Relaxed surfaces of Fe4Pd4B (I4/mmm)

Miller indices refer to the conventional cell with roughly a = 5.6 Å, c = 7.6 Å. A slab's termination, or an adsorbate's site, needn't be the most stable one. Unless it was free, the lattice is the bulk crystal's, which may come from another functional.

A (101) slab (2 B, 8 Fe and 8 Pd atoms, net moment 24.6 μB), relaxed in RPBE with the first 8 atoms held:
18
Lattice="5.5974 0 0 2.8126 4.8394 0 0 0 21.2099" pbc="T T F"
Fe 1.34 0.771 9.494
Pd 4.226 0.765 9.504
Fe 5.583 3.213 9.463
Pd 2.785 3.27 9.504
Pd 5.569 1.538 11.706
Fe 2.771 1.594 11.747
Pd 4.128 4.043 11.706
Fe 7.014 4.036 11.715
Pd 6.929 2.435 7.101
Pd 5.587 4.767 7.101
Fe 4.313 2.482 7.298
Fe 0.076 0.044 7.376
B 2.762 1.589 8.273
B 5.592 3.218 12.937
Fe 8.278 4.763 13.834
Fe 4.041 2.326 13.912
Pd 2.767 0.04 14.109
Pd 1.425 2.372 14.109

A (101) slab (2 B, 8 Fe and 8 Pd atoms, net moment 24.6 μB), relaxed in RPBE with the first 9 atoms held:
18
Lattice="5.5974 0 0 2.8126 4.8394 0 0 0 21.2099" pbc="T T F"
Pd 6.929 2.435 5.851
Pd 5.587 4.767 5.851
Fe 4.313 2.482 6.048
Fe 0.076 0.044 6.126
B 2.762 1.589 7.023
Fe 1.34 0.771 8.244
Fe 5.583 3.213 8.213
Pd 4.226 0.765 8.254
Pd 2.785 3.27 8.254
Pd 5.644 1.606 10.445
Pd 4.224 4.073 10.445
Fe 7.106 4.089 10.537
Fe 2.835 1.631 10.622
B 5.66 3.257 11.719
Fe 8.371 4.817 12.606
Fe 4.123 2.373 12.71
Pd 2.843 0.078 12.903
Pd 1.496 2.419 12.903

A (101) slab with O added as an adsorbate (2 B, 8 Fe, 1 O and 8 Pd atoms, net moment 24.4 μB), relaxed in RPBE with the first 9 atoms held:
19
Lattice="-2.7847 4.8394 0 -5.5974 0 0 0 0 21.2099" pbc="T T F"
Pd -4.265 2.435 5.851
Pd -5.608 4.767 5.851
Fe -6.882 2.482 6.048
Fe -5.521 0.044 6.126
B -2.835 1.589 7.023
Fe -4.257 0.771 8.244
Fe -5.611 3.213 8.213
Pd -1.371 0.765 8.254
Pd -2.813 3.27 8.254
Pd -5.563 1.607 10.43
Pd -7.018 4.074 10.486
Fe -4.118 4.101 10.528
Fe -2.753 1.582 10.572
B -5.58 3.258 11.704
Fe -2.788 4.811 12.71
Pd -4.049 2.421 12.76
Fe -1.444 2.356 12.756
Pd -5.652 4.818 12.997
O -1.104 0.951 13.879

A (101) slab (2 B, 8 Fe and 8 Pd atoms, net moment 23.9 μB), relaxed in RPBE with the first 9 atoms held:
18
Lattice="-2.7847 4.8394 0 -5.5974 0 0 0 0 21.2099" pbc="T T F"
Pd -4.265 2.435 5.851
Pd -5.608 4.767 5.851
Fe -6.882 2.482 6.048
Fe -5.521 0.044 6.126
B -2.835 1.589 7.023
Fe -4.257 0.771 8.244
Fe -5.611 3.213 8.213
Pd -1.371 0.765 8.254
Pd -2.813 3.27 8.254
Pd -5.545 1.61 10.435
Pd -6.985 4.065 10.455
Fe -4.107 4.108 10.532
Fe -2.757 1.62 10.621
B -5.528 3.255 11.717
Fe -2.841 4.834 12.604
Fe -1.454 2.338 12.699
Pd -2.773 0.069 12.909
Pd -4.087 2.426 12.896
